Relaxed surfaces of Tl3Hf4C2 (P-6m2)

Miller indices refer to the conventional cell with roughly a = 3.3 Å, c = 17.5 Å. A slab's termination, or an adsorbate's site, needn't be the most stable one. Unless it was free, the lattice is the bulk crystal's, which may come from another functional.

A (0001) slab (2 C, 4 Hf and 3 Tl atoms), relaxed in r2SCAN:
9
Lattice="3.3474 0 0 -1.6737 2.8989 0 0 0 29.6848" pbc="T T F"
Tl 0 1.933 7.392
Hf 0 0 9.943
C 1.674 0.966 11.177
Hf 0 1.933 12.368
Tl 0 0 14.842
Hf 0 1.933 17.317
C 1.674 0.966 18.508
Hf 0 0 19.741
Tl 0 1.933 22.293
